Relaxed structures: Pm-3m TiRu(111) on P63/mmc Pt2Si3(0001)

3 cells of TiRu(111) on 4 of Pt2Si3(0001), with [11-2] along [11-20]; the film is strained by +4.0% and +4.0% in the plane and −3.1% along its normal. The learned potential PET-MAD placed the film on the substrate, for up to three pairs of terminations. DFT then relaxed up to 6 Å on each side of the interface, with the rest of the substrate held and the rest of the film rigid, and the same atoms of each slab alone.

The interface (16 Pt, 21 Ru, 24 Si and 21 Ti atoms), relaxed in r2SCAN+rVV10:
82
Lattice="7.8052 0 0 -3.9026 6.7595 0 0 0 35.84" pbc="T T F"
Si 1.959 1.148 6.751
Si 5.862 1.148 6.751
Si 0.008 4.528 6.751
Si 3.911 4.528 6.751
Pt 0.008 2.274 7.427
Pt 3.911 2.274 7.427
Pt -1.943 5.654 7.427
Pt 1.96 5.654 7.427
Si 0.005 0.016 8.674
Si 3.907 0.016 8.674
Si -1.946 3.395 8.674
Si 1.956 3.395 8.674
Pt -0.009 2.253 10.145
Pt 3.894 2.253 10.145
Pt -1.96 5.633 10.145
Pt 1.943 5.633 10.145
Si 1.944 1.127 11.009
Si 5.847 1.127 11.009
Si -0.007 4.507 11.009
Si 3.895 4.507 11.009
Si 1.917 5.625 12.549
Si 0.029 2.253 12.554
Si 3.865 2.259 12.568
Si -2.021 5.634 12.592
Pt 5.856 1.127 13.344
Pt -0.058 4.492 13.42
Pt 1.957 1.109 13.494
Pt 3.825 4.465 13.453
Si 5.822 3.308 14.428
Si 3.9 0.109 14.61
Si 0.13 0.362 14.921
Si 1.808 3.743 14.927
Pt 5.872 0.966 16.002
Pt -0.147 4.97 16.124
Pt 3.256 5.277 16.192
Pt 1.806 1.745 16.25
Si -2.367 4.169 16.576
Si 3.774 0.198 17.375
Si -0.239 1.931 17.495
Si 3.391 3.441 17.568
Ru -2.646 6.259 18.108
Ru 1.221 3.946 18.189
Ru 5.117 2.078 18.276
Ti 2.559 6.311 18.729
Ti -1.3 4.178 18.932
Ti 2.37 1.706 19.051
Ru -0.027 6.364 19.785
Ru -0.107 1.809 19.86
Ru 3.797 4.117 19.878
Ti 5.116 1.842 20.727
Ti 1.24 4.114 20.697
Ti -2.746 6.29 20.673
Ru 2.502 1.815 21.548
Ru -1.375 4.103 21.526
Ru 2.509 6.348 21.502
Ti -0.09 1.827 22.422
Ti 3.806 4.094 22.407
Ti -0.091 6.338 22.393
Ru 5.113 1.836 23.233
Ru 1.21 4.089 23.233
Ru -2.693 6.343 23.233
Ti 2.511 1.836 24.09
Ti -1.392 4.089 24.09
Ti 2.511 6.343 24.09
Ru -0.091 1.834 24.963
Ru 3.812 4.088 24.963
Ru -0.091 6.341 24.963
Ti 5.113 1.836 25.837
Ti 1.21 4.089 25.837
Ti -2.692 6.343 25.837
Ru 2.511 1.834 26.678
Ru -1.392 4.087 26.678
Ru 2.511 6.34 26.678
Ti -0.09 1.838 27.589
Ti 3.812 4.091 27.589
Ti -0.091 6.344 27.589
Ru 5.114 1.833 28.238
Ru 1.212 4.086 28.238
Ru -2.691 6.339 28.238
Ti 2.512 1.839 29.049
Ti -1.39 4.092 29.049
Ti 2.512 6.346 29.049

The strained slab of Pm-3m TiRu(111) alone (21 Ru and 21 Ti atoms), relaxed in r2SCAN+rVV10:
42
Lattice="7.8052 0 0 -3.9026 6.7595 0 0 0 24" pbc="T T F"
Ru 4.942 2.1 6.66
Ru 1.044 4.093 6.658
Ru -3.085 6.451 6.659
Ti 2.276 1.961 7.322
Ti -1.628 4.226 7.323
Ti 2.269 6.476 7.322
Ru -0.33 1.963 8.146
Ru 3.572 4.217 8.149
Ru -0.331 6.473 8.139
Ti 4.877 1.973 8.941
Ti 0.976 4.214 8.938
Ti -2.939 6.472 8.941
Ru 2.272 1.962 9.83
Ru -1.629 4.221 9.831
Ru 2.269 6.471 9.831
Ti -0.329 1.966 10.669
Ti 3.572 4.219 10.669
Ti -0.329 6.473 10.665
Ru 4.874 1.967 11.538
Ru 0.972 4.22 11.538
Ru -2.931 6.473 11.538
Ti 2.273 1.967 12.395
Ti -1.63 4.22 12.395
Ti 2.273 6.473 12.395
Ru -0.329 1.965 13.267
Ru 3.574 4.219 13.267
Ru -0.329 6.472 13.267
Ti 4.875 1.967 14.142
Ti 0.972 4.22 14.142
Ti -2.931 6.473 14.142
Ru 2.273 1.965 14.983
Ru -1.63 4.218 14.983
Ru 2.273 6.471 14.983
Ti -0.329 1.969 15.893
Ti 3.574 4.222 15.893
Ti -0.329 6.475 15.893
Ru 4.876 1.964 16.543
Ru 0.973 4.217 16.543
Ru -2.929 6.47 16.543
Ti 2.274 1.97 17.354
Ti -1.628 4.223 17.354
Ti 2.274 6.476 17.354

The interface (16 Pt, 21 Ru, 24 Si and 21 Ti atoms), relaxed in r2SCAN+rVV10:
82
Lattice="7.8052 0 0 -3.9026 6.7595 0 0 0 35.84" pbc="T T F"
Pt 1.941 1.131 6.739
Pt 5.843 1.131 6.739
Pt -0.01 4.511 6.739
Pt 3.892 4.511 6.739
Si -0.011 2.257 7.336
Si 3.892 2.257 7.336
Si -1.962 5.636 7.336
Si 1.94 5.636 7.336
Si 1.944 1.134 9.071
Si 5.846 1.134 9.071
Si -0.008 4.514 9.071
Si 3.895 4.514 9.071
Pt -0.008 2.261 9.818
Pt 3.895 2.261 9.818
Pt -1.959 5.641 9.818
Pt 1.944 5.641 9.818
Si 3.897 0.006 11.178
Si 7.799 0.006 11.178
Si 1.945 3.386 11.178
Si 5.848 3.386 11.178
Pt -1.95 5.625 12.498
Pt 3.916 2.185 12.569
Pt -0.043 2.279 12.566
Pt 2.007 5.656 12.567
Si 1.911 1.112 13.386
Si 3.936 4.465 13.387
Si 0.015 4.551 13.385
Si 5.862 1.123 13.548
Si -1.96 5.636 14.94
Si -0.064 2.196 15.021
Si 3.988 2.229 15.024
Si 1.925 5.727 15.024
Pt 1.956 1.148 15.754
Pt 0.003 4.499 15.753
Pt 3.873 4.504 15.754
Pt 5.852 1.139 16.185
Si 1.938 3.385 16.782
Si 3.506 0.947 17.578
Si -0.925 3.253 17.583
Si 3.282 5.942 17.579
Ru 0.583 1.284 18.266
Ru 4.457 3.243 18.268
Ru 0.82 5.604 18.27
Ti -1.95 5.629 18.799
Ti 5.855 1.123 19.027
Ti 1.958 3.376 19.224
Ru 3.23 1.074 19.938
Ru -0.678 3.423 19.941
Ru 3.31 5.635 19.938
Ti 0.657 1.091 20.777
Ti 4.583 3.396 20.777
Ti 0.623 5.642 20.778
Ru 5.857 1.124 21.612
Ru -1.949 5.63 21.583
Ru 1.955 3.376 21.666
Ti 3.254 1.113 22.507
Ti -0.656 3.384 22.507
Ti 3.266 5.634 22.507
Ru 0.654 1.125 23.325
Ru 4.557 3.378 23.325
Ru 0.654 5.631 23.325
Ti 5.857 1.125 24.183
Ti 1.955 3.378 24.183
Ti -1.948 5.631 24.183
Ru 3.256 1.123 25.055
Ru -0.647 3.376 25.055
Ru 3.256 5.629 25.055
Ti 0.654 1.125 25.929
Ti 4.557 3.378 25.929
Ti 0.654 5.631 25.929
Ru 5.858 1.122 26.77
Ru 1.955 3.375 26.77
Ru -1.947 5.628 26.77
Ti 3.256 1.126 27.681
Ti -0.646 3.379 27.681
Ti 3.256 5.633 27.681
Ru 0.656 1.121 28.331
Ru 4.558 3.374 28.331
Ru 0.656 5.627 28.331
Ti 5.859 1.127 29.141
Ti 1.956 3.381 29.141
Ti -1.946 5.634 29.141

The interface (16 Pt, 21 Ru, 24 Si and 21 Ti atoms), relaxed in r2SCAN+rVV10:
82
Lattice="7.8052 0 0 -3.9026 6.7595 0 0 0 35.84" pbc="T T F"
Si 3.896 0.005 6.839
Si 7.799 0.005 6.839
Si 1.945 3.385 6.839
Si 5.848 3.385 6.839
Pt -0.006 2.259 7.632
Pt 3.896 2.259 7.632
Pt -1.958 5.638 7.632
Pt 1.945 5.638 7.632
Si 1.945 1.131 8.579
Si 5.848 1.131 8.579
Si -0.006 4.511 8.579
Si 3.897 4.511 8.579
Si 0.002 2.251 10.131
Si 3.905 2.251 10.131
Si -1.949 5.631 10.131
Si 1.953 5.631 10.131
Pt 1.954 1.125 10.982
Pt 5.856 1.125 10.982
Pt 0.002 4.504 10.982
Pt 3.905 4.504 10.982
Si 1.909 3.283 12.193
Si -1.944 3.538 12.237
Si 0.058 6.744 12.423
Si 3.743 6.739 12.398
Pt 1.851 0.678 13.645
Pt 5.812 1.492 13.641
Pt 3.32 4.628 13.72
Pt 0.254 4.483 13.76
Si 3.597 2.256 14.261
Si -2.104 5.069 14.298
Si 0.165 2.168 14.542
Si 1.729 6.108 14.744
Si 1.687 0.223 15.998
Si 5.754 2.002 15.988
Si 3.432 4.243 16.113
Si 0.28 4.384 16.247
Pt 3.319 1.886 16.62
Pt -2.109 4.601 16.68
Pt 0.434 1.997 16.924
Pt 1.159 6.574 16.974
Ru 2.044 4.25 18.041
Ru 2.113 0.018 18.321
Ru 5.838 2.209 18.31
Ti 3.383 6.621 18.729
Ti -0.492 4.42 18.886
Ti 3.395 2.14 19.133
Ru 0.759 2.163 19.823
Ru 4.672 4.417 19.807
Ru 0.83 6.595 19.826
Ti 2.116 4.427 20.625
Ti 6.031 2.13 20.683
Ti -1.848 6.617 20.674
Ru -0.51 4.397 21.504
Ru 3.387 6.649 21.484
Ru 3.391 2.138 21.567
Ti 0.786 2.144 22.345
Ti 4.693 4.402 22.334
Ti 0.797 6.63 22.35
Ru 5.992 2.14 23.206
Ru 2.09 4.393 23.206
Ru -1.813 6.647 23.206
Ti 3.391 2.14 24.063
Ti -0.512 4.393 24.063
Ti 3.39 6.647 24.063
Ru 0.789 2.138 24.935
Ru 4.692 4.392 24.935
Ru 0.789 6.645 24.935
Ti 5.993 2.14 25.81
Ti 2.09 4.393 25.81
Ti -1.813 6.646 25.81
Ru 3.391 2.138 26.651
Ru -0.512 4.391 26.651
Ru 3.391 6.644 26.651
Ti 0.789 2.142 27.561
Ti 4.692 4.395 27.561
Ti 0.789 6.648 27.561
Ru 5.994 2.137 28.211
Ru 2.091 4.39 28.211
Ru -1.811 6.643 28.211
Ti 3.392 2.143 29.022
Ti -0.51 4.396 29.022
Ti 3.392 6.649 29.022
